Relaxed surfaces of Sb2NiMgO7 (P-1)

Miller indices refer to the conventional cell with roughly a = 5.7 Å, b = 7.2 Å, c = 7.0 Å, alpha = 64.1°, beta = 104.3°, gamma = 108.7°. A slab's termination, or an adsorbate's site, needn't be the most stable one. Unless it was free, the lattice is the bulk crystal's, which may come from another functional.

A (011) slab with CO added as an adsorbate (1 C, 8 Mg, 8 Ni, 57 O and 16 Sb atoms), relaxed in r2SCAN+U with the first 26 atoms held:
90
Lattice="-4.8641 7.5657 0 -6.4354 -7.5657 0 0 0 25.7144" pbc="T T F"
O -10.883 0.408 6.038
O -5.233 0.408 6.039
O -4.831 -4.412 6.546
O -4.046 3.154 6.546
O -7.725 -5.002 6.605
O -6.94 2.563 6.605
Mg -5.772 -1.209 7.003
Mg -4.986 6.356 7.001
O -9.654 -1.878 7.056
O -4.004 -1.878 7.056
Sb -8.856 -3.599 7.227
Sb -3.207 -3.599 7.227
Sb -6.048 -5.775 7.281
Sb -5.263 1.791 7.281
O -7.247 -2.428 7.553
O -6.461 5.137 7.553
Ni -8.358 -0.705 7.955
Ni -2.708 -0.705 7.955
O -6.474 0.274 8.346
O -0.823 0.274 8.345
O -9.323 0.995 8.369
O -3.673 0.995 8.37
O -6.085 -4.778 9.084
O -5.299 2.787 9.084
O -8.199 3.621 9.16
O -2.55 3.621 9.16
Ni -7.026 -3.06 9.601
Ni -6.239 4.505 9.601
O -5.49 -1.831 9.902
O -8.122 -1.292 9.855
O -2.469 -1.292 9.854
O -4.704 5.733 9.903
Sb -9.316 2.095 10.002
Sb -3.665 2.098 10
Sb -6.521 -0.235 10.245
Sb -0.868 -0.234 10.245
O -7.612 1.354 10.728
O -1.964 1.354 10.726
Mg -9.508 -2.471 10.786
Mg -3.856 -2.477 10.776
O -10.473 0.69 10.94
O -4.829 0.698 10.941
O -4.487 -4.296 11.53
O -3.704 3.269 11.531
O -7.608 -3.261 11.686
O -6.813 4.293 11.682
O -6.48 -0.693 12.28
O -0.832 -0.693 12.279
Mg -7.448 2.472 12.437
Mg -1.802 2.48 12.43
O -9.351 -1.352 12.502
O -3.692 -1.356 12.487
Sb -10.445 0.239 12.986
Sb -4.784 0.233 12.971
Sb -7.644 -2.093 13.219
Sb -1.988 -2.1 13.21
O -6.602 -5.723 13.288
O -5.817 1.828 13.328
O -8.835 1.287 13.363
O -3.185 1.291 13.362
Ni -5.069 -4.504 13.611
Ni -4.278 3.059 13.615
O -3.099 -3.624 14.049
O -8.752 -3.624 14.056
O -6.008 -2.785 14.134
O -5.212 4.781 14.123
O -1.981 -1.002 14.845
O -7.636 -0.996 14.856
O -10.496 -0.258 14.896
O -4.829 -0.28 14.871
Ni -8.606 0.708 15.261
Ni -2.935 0.701 15.258
O -4.842 -5.126 15.637
O -4.049 2.42 15.666
Sb -6.039 -1.793 15.935
Sb -5.251 5.777 15.924
Sb -8.096 3.598 15.98
Sb -2.44 3.591 15.986
Mg -5.539 1.207 16.194
O -7.314 1.871 16.186
O -1.634 1.872 16.155
Mg -6.284 -6.324 16.37
O -4.364 -2.569 16.619
O -3.572 4.999 16.602
O -7.254 -3.158 16.681
O -6.465 4.4 16.653
O -6.066 -0.409 17.179
O -0.439 -0.445 17.209
C -5.808 -5.887 18.665
O -5.72 -5.895 19.783

A (011) slab with CO added as an adsorbate (1 C, 8 Mg, 8 Ni, 57 O and 16 Sb atoms), relaxed in r2SCAN+U with the first 26 atoms held:
90
Lattice="-4.8641 7.5657 0 -6.4354 -7.5657 0 0 0 25.7144" pbc="T T F"
O -10.883 0.408 6.038
O -5.233 0.408 6.039
O -4.831 -4.412 6.546
O -4.046 3.154 6.546
O -7.725 -5.002 6.605
O -6.94 2.563 6.605
Mg -5.772 -1.209 7.003
Mg -4.986 6.356 7.001
O -9.654 -1.878 7.056
O -4.004 -1.878 7.056
Sb -8.856 -3.599 7.227
Sb -3.207 -3.599 7.227
Sb -6.048 -5.775 7.281
Sb -5.263 1.791 7.281
O -7.247 -2.428 7.553
O -6.461 5.137 7.553
Ni -8.358 -0.705 7.955
Ni -2.708 -0.705 7.955
O -6.474 0.274 8.346
O -0.823 0.274 8.345
O -9.323 0.995 8.369
O -3.673 0.995 8.37
O -6.085 -4.778 9.084
O -5.299 2.787 9.084
O -8.199 3.621 9.16
O -2.55 3.621 9.16
Ni -7.026 -3.062 9.603
Ni -6.239 4.504 9.599
O -5.49 -1.831 9.898
O -8.12 -1.294 9.854
O -2.471 -1.295 9.851
O -4.704 5.733 9.899
Sb -9.314 2.099 9.999
Sb -3.664 2.097 10.002
Sb -6.521 -0.236 10.248
Sb -0.872 -0.236 10.243
O -1.969 1.346 10.74
O -7.614 1.354 10.728
Mg -9.509 -2.482 10.778
Mg -3.86 -2.475 10.774
O -10.48 0.699 10.934
O -4.828 0.701 10.944
O -4.493 -4.294 11.527
O -3.705 3.259 11.538
O -7.609 -3.276 11.687
O -6.818 4.292 11.68
O -6.476 -0.693 12.276
O -0.827 -0.697 12.269
Mg -7.446 2.472 12.437
O -3.693 -1.351 12.48
O -9.346 -1.347 12.476
Mg -1.818 2.463 12.463
Sb -10.436 0.238 12.96
Sb -4.772 0.241 12.977
Sb -7.647 -2.091 13.207
Sb -1.994 -2.096 13.203
O -6.605 -5.737 13.32
O -5.821 1.827 13.336
O -8.839 1.298 13.358
O -3.187 1.286 13.436
Ni -5.075 -4.497 13.602
Ni -4.283 3.053 13.637
O -3.115 -3.614 14.049
O -8.774 -3.602 14.054
O -6.029 -2.79 14.137
O -5.226 4.773 14.123
O -7.654 -0.983 14.838
O -1.983 -0.996 14.825
O -10.486 -0.275 14.859
O -4.881 -0.293 14.861
Ni -8.614 0.719 15.258
Ni -3.022 0.64 15.432
O -4.864 -5.116 15.643
O -4.089 2.465 15.692
Sb -6.073 -1.771 15.927
Sb -5.269 5.782 15.91
Sb -8.124 3.619 15.981
Sb -2.471 3.627 15.985
Mg -6.345 -6.338 16.146
O -1.652 1.932 16.149
Mg -5.574 1.234 16.164
O -7.337 1.898 16.179
O -4.394 -2.548 16.613
O -3.601 5.033 16.614
O -7.295 -3.108 16.685
O -6.51 4.45 16.672
O -0.47 -0.381 17.139
O -6.077 -0.38 17.168
C -3.137 -0.017 17.424
O -3.136 -0.188 18.534

A (011) slab with H2O added as an adsorbate (2 H, 8 Mg, 8 Ni, 57 O and 16 Sb atoms), relaxed in r2SCAN+U with the first 26 atoms held:
91
Lattice="-4.8641 7.5657 0 -6.4354 -7.5657 0 0 0 25.7144" pbc="T T F"
O -10.883 0.408 6.038
O -5.233 0.408 6.039
O -4.831 -4.412 6.546
O -4.046 3.154 6.546
O -7.725 -5.002 6.605
O -6.94 2.563 6.605
Mg -5.772 -1.209 7.003
Mg -4.986 6.356 7.001
O -9.654 -1.878 7.056
O -4.004 -1.878 7.056
Sb -8.856 -3.599 7.227
Sb -3.207 -3.599 7.227
Sb -6.048 -5.775 7.281
Sb -5.263 1.791 7.281
O -7.247 -2.428 7.553
O -6.461 5.137 7.553
Ni -8.358 -0.705 7.955
Ni -2.708 -0.705 7.955
O -6.474 0.274 8.346
O -0.823 0.274 8.345
O -9.323 0.995 8.369
O -3.673 0.995 8.37
O -6.085 -4.778 9.084
O -5.299 2.787 9.084
O -8.199 3.621 9.16
O -2.55 3.621 9.16
Ni -7.027 -3.063 9.601
Ni -6.238 4.506 9.598
O -5.491 -1.835 9.899
O -8.12 -1.293 9.855
O -2.47 -1.291 9.854
O -4.704 5.736 9.9
Sb -9.314 2.099 9.998
Sb -3.666 2.094 10.004
Sb -6.517 -0.236 10.246
Sb -0.87 -0.233 10.244
O -7.615 1.352 10.726
O -1.964 1.351 10.737
Mg -9.509 -2.481 10.775
Mg -3.86 -2.47 10.779
O -10.477 0.701 10.939
O -4.824 0.688 10.94
O -4.487 -4.297 11.532
O -3.705 3.265 11.533
O -7.605 -3.279 11.683
O -6.822 4.301 11.677
O -6.48 -0.698 12.278
O -0.824 -0.691 12.275
Mg -7.447 2.477 12.424
O -3.702 -1.352 12.496
O -9.347 -1.349 12.482
Mg -1.809 2.462 12.46
Sb -10.429 0.238 12.967
Sb -4.788 0.243 12.988
Sb -7.645 -2.1 13.204
Sb -1.993 -2.092 13.203
O -6.591 -5.734 13.328
O -5.819 1.842 13.288
O -8.829 1.293 13.367
O -3.194 1.292 13.402
Ni -5.055 -4.501 13.611
Ni -4.287 3.055 13.627
O -8.772 -3.601 14.048
O -3.102 -3.618 14.057
O -6.02 -2.801 14.135
O -5.223 4.775 14.122
O -7.651 -1.002 14.841
O -1.975 -0.996 14.825
O -10.483 -0.272 14.878
O -4.896 -0.281 14.882
Ni -8.55 0.719 15.262
Ni -3.002 0.675 15.357
O -4.801 -5.14 15.677
O -4.085 2.48 15.689
Sb -6.07 -1.788 15.92
Sb -5.25 5.794 15.898
Sb -8.069 3.603 15.987
Sb -2.467 3.621 15.98
O -1.626 1.932 16.088
Mg -6.321 -6.328 16.152
O -7.233 1.894 16.157
Mg -5.461 1.19 16.372
O -4.367 -2.56 16.606
O -3.584 5.054 16.604
O -7.283 -3.133 16.68
O -6.493 4.482 16.701
O -6.101 -0.455 17.217
O -0.507 -0.371 17.152
O -3.175 0.021 17.314
H -3.57 -0.869 17.363
H -2.198 -0.098 17.478

A (011) slab with H2O added as an adsorbate (2 H, 8 Mg, 8 Ni, 57 O and 16 Sb atoms, net moment 2 μB), relaxed in r2SCAN+U with the first 26 atoms held:
91
Lattice="-4.8641 7.5657 0 -6.4354 -7.5657 0 0 0 25.7144" pbc="T T F"
O -10.883 0.408 6.038
O -5.233 0.408 6.039
O -4.831 -4.412 6.546
O -4.046 3.154 6.546
O -7.725 -5.002 6.605
O -6.94 2.563 6.605
Mg -5.772 -1.209 7.003
Mg -4.986 6.356 7.001
O -9.654 -1.878 7.056
O -4.004 -1.878 7.056
Sb -8.856 -3.599 7.227
Sb -3.207 -3.599 7.227
Sb -6.048 -5.775 7.281
Sb -5.263 1.791 7.281
O -7.247 -2.428 7.553
O -6.461 5.137 7.553
Ni -8.358 -0.705 7.955
Ni -2.708 -0.705 7.955
O -6.474 0.274 8.346
O -0.823 0.274 8.345
O -9.323 0.995 8.369
O -3.673 0.995 8.37
O -6.085 -4.778 9.084
O -5.299 2.787 9.084
O -8.199 3.621 9.16
O -2.55 3.621 9.16
Ni -7.024 -3.058 9.597
Ni -6.244 4.503 9.6
O -5.486 -1.831 9.899
O -8.118 -1.289 9.852
O -2.476 -1.293 9.853
O -4.71 5.73 9.893
Sb -9.314 2.092 10.003
Sb -3.664 2.099 10.001
Sb -6.515 -0.234 10.244
Sb -0.873 -0.238 10.245
O -7.611 1.35 10.737
O -1.963 1.356 10.724
Mg -9.514 -2.471 10.769
Mg -3.857 -2.483 10.78
O -10.467 0.679 10.932
O -4.83 0.708 10.951
O -4.472 -4.313 11.544
O -3.705 3.273 11.531
O -7.605 -3.258 11.667
O -6.826 4.29 11.687
O -6.47 -0.691 12.27
O -0.85 -0.693 12.265
Mg -7.436 2.465 12.45
Mg -1.788 2.486 12.425
O -9.363 -1.354 12.484
O -3.713 -1.364 12.495
Sb -10.456 0.234 12.977
Sb -4.778 0.234 12.982
O -6.557 -5.689 13.247
Sb -7.653 -2.082 13.189
Sb -2.002 -2.106 13.219
O -8.797 1.236 13.405
O -3.182 1.301 13.362
O -5.812 1.824 13.364
Ni -5.022 -4.504 13.635
Ni -4.275 3.072 13.615
O -8.752 -3.604 14.039
O -3.091 -3.634 14.089
O -6.024 -2.782 14.128
O -5.26 4.75 14.148
O -2.052 -1.002 14.835
O -7.633 -0.931 14.786
O -10.715 -0.296 14.817
O -4.838 -0.269 14.896
Ni -8.547 0.705 15.201
Ni -2.872 0.741 15.256
O -4.684 -5.228 15.6
O -3.993 2.423 15.692
Sb -6.023 -1.763 15.89
Sb -5.284 5.843 15.913
Sb -2.413 3.619 15.975
O -1.521 1.93 16.079
Sb -8.03 3.631 16.056
Mg -5.528 1.259 16.209
Mg -6.173 -6.375 16.313
O -3.557 5.057 16.543
O -4.438 -2.623 16.623
O -7.151 2.095 16.601
O -7.285 -3.051 16.681
O -6.522 4.626 16.743
H -9.118 -0.842 17.041
O -8.745 0.064 17.035
O -6.151 -0.382 17.155
O -0.396 -0.392 17.217
H -7.775 -0.032 17.303

A (011) slab with H2O added as an adsorbate (2 H, 8 Mg, 8 Ni, 57 O and 16 Sb atoms), relaxed in r2SCAN+U with the first 26 atoms held:
91
Lattice="-4.8641 7.5657 0 -6.4354 -7.5657 0 0 0 25.7144" pbc="T T F"
O -10.883 0.408 6.038
O -5.233 0.408 6.039
O -4.831 -4.412 6.546
O -4.046 3.154 6.546
O -7.725 -5.002 6.605
O -6.94 2.563 6.605
Mg -5.772 -1.209 7.003
Mg -4.986 6.356 7.001
O -9.654 -1.878 7.056
O -4.004 -1.878 7.056
Sb -8.856 -3.599 7.227
Sb -3.207 -3.599 7.227
Sb -6.048 -5.775 7.281
Sb -5.263 1.791 7.281
O -7.247 -2.428 7.553
O -6.461 5.137 7.553
Ni -8.358 -0.705 7.955
Ni -2.708 -0.705 7.955
O -6.474 0.274 8.346
O -0.823 0.274 8.345
O -9.323 0.995 8.369
O -3.673 0.995 8.37
O -6.085 -4.778 9.084
O -5.299 2.787 9.084
O -8.199 3.621 9.16
O -2.55 3.621 9.16
Ni -7.024 -3.059 9.598
Ni -6.241 4.503 9.601
O -5.49 -1.829 9.899
O -8.12 -1.291 9.854
O -2.47 -1.294 9.855
O -4.706 5.731 9.899
Sb -9.316 2.094 10.004
Sb -3.664 2.099 9.998
Sb -6.52 -0.233 10.244
Sb -0.868 -0.236 10.246
O -7.614 1.351 10.737
O -1.965 1.352 10.725
Mg -9.51 -2.47 10.779
Mg -3.86 -2.481 10.775
O -10.474 0.688 10.939
O -4.827 0.701 10.939
O -4.491 -4.301 11.532
O -3.701 3.269 11.532
O -7.608 -3.264 11.678
O -6.82 4.287 11.683
O -6.473 -0.692 12.274
O -0.831 -0.698 12.278
Mg -1.798 2.478 12.424
O -9.352 -1.351 12.495
O -3.696 -1.349 12.482
Mg -7.46 2.462 12.46
Sb -10.439 0.243 12.987
Sb -4.779 0.237 12.967
Sb -7.643 -2.091 13.203
Sb -1.995 -2.1 13.204
O -6.605 -5.724 13.287
O -5.806 1.832 13.327
O -8.845 1.292 13.402
O -3.179 1.292 13.366
Ni -5.074 -4.511 13.628
Ni -4.27 3.065 13.611
O -3.123 -3.601 14.047
O -8.751 -3.618 14.056
O -6.009 -2.79 14.121
O -5.233 4.765 14.135
O -7.625 -0.996 14.825
O -1.999 -1.003 14.841
O -10.546 -0.28 14.881
O -4.833 -0.272 14.878
Ni -2.902 0.717 15.26
Ni -8.656 0.673 15.355
O -4.872 -5.087 15.69
O -4.017 2.425 15.674
Sb -6.036 -1.773 15.898
Sb -5.283 5.776 15.922
Sb -8.116 3.619 15.979
Sb -2.419 3.601 15.986
O -7.275 1.93 16.075
Mg -5.535 1.237 16.151
O -1.588 1.891 16.158
Mg -6.25 -6.376 16.37
O -4.368 -2.512 16.603
O -3.582 5.002 16.61
O -7.276 -3.089 16.699
O -6.497 4.431 16.679
O -0.446 -0.456 17.218
O -6.159 -0.372 17.15
O -8.816 0.022 17.314
H -9.221 -0.861 17.384
H -7.836 -0.106 17.467

A (011) slab (8 Mg, 8 Ni, 56 O and 16 Sb atoms), relaxed in r2SCAN+U with the first 26 atoms held:
88
Lattice="-4.8641 7.5657 0 -6.4354 -7.5657 0 0 0 25.7144" pbc="T T F"
O -10.883 0.408 6.038
O -5.233 0.408 6.039
O -4.831 -4.412 6.546
O -4.046 3.154 6.546
O -7.725 -5.002 6.605
O -6.94 2.563 6.605
Mg -5.772 -1.209 7.003
Mg -4.986 6.356 7.001
O -9.654 -1.878 7.056
O -4.004 -1.878 7.056
Sb -8.856 -3.599 7.227
Sb -3.207 -3.599 7.227
Sb -6.048 -5.775 7.281
Sb -5.263 1.791 7.281
O -7.247 -2.428 7.553
O -6.461 5.137 7.553
Ni -8.358 -0.705 7.955
Ni -2.708 -0.705 7.955
O -6.474 0.274 8.346
O -0.823 0.274 8.345
O -9.323 0.995 8.369
O -3.673 0.995 8.37
O -6.085 -4.778 9.084
O -5.299 2.787 9.084
O -8.199 3.621 9.16
O -2.55 3.621 9.16
Ni -7.025 -3.061 9.601
Ni -6.239 4.505 9.601
O -5.49 -1.832 9.901
O -8.121 -1.293 9.853
O -2.471 -1.293 9.853
O -4.704 5.734 9.902
Sb -9.315 2.098 10
Sb -3.665 2.097 10
Sb -6.521 -0.235 10.245
Sb -0.871 -0.235 10.245
O -7.613 1.353 10.728
O -1.964 1.353 10.728
Mg -9.507 -2.475 10.78
Mg -3.858 -2.475 10.78
O -10.478 0.696 10.939
O -4.828 0.696 10.939
O -4.49 -4.297 11.53
O -3.704 3.269 11.53
O -7.603 -3.269 11.687
O -6.818 4.297 11.687
O -6.48 -0.695 12.278
O -0.83 -0.695 12.278
Mg -7.45 2.475 12.437
Mg -1.8 2.475 12.437
O -9.344 -1.353 12.489
O -3.694 -1.353 12.488
Sb -10.437 0.236 12.971
Sb -4.787 0.236 12.971
Sb -7.643 -2.097 13.216
Sb -1.993 -2.097 13.216
O -6.604 -5.734 13.316
O -5.818 1.832 13.316
O -8.837 1.293 13.364
O -3.187 1.293 13.364
Ni -5.069 -4.504 13.615
Ni -4.283 3.061 13.616
O -8.758 -3.621 14.057
O -3.108 -3.621 14.056
O -6.008 -2.787 14.133
O -5.222 4.779 14.133
O -7.634 -0.994 14.847
O -1.985 -0.994 14.847
O -10.484 -0.274 14.871
O -4.835 -0.274 14.871
Ni -8.601 0.705 15.262
Ni -2.951 0.704 15.262
O -4.847 -5.137 15.664
O -4.061 2.429 15.664
Sb -6.045 -1.79 15.935
Sb -5.259 5.775 15.936
Sb -8.102 3.6 15.99
Sb -2.452 3.6 15.99
Mg -6.322 -6.356 16.214
Mg -5.537 1.209 16.213
O -7.305 1.878 16.162
O -1.655 1.878 16.163
O -4.368 -2.563 16.612
O -3.583 5.002 16.613
O -7.262 -3.154 16.67
O -6.476 4.412 16.67
O -6.075 -0.408 17.178
O -0.425 -0.408 17.178
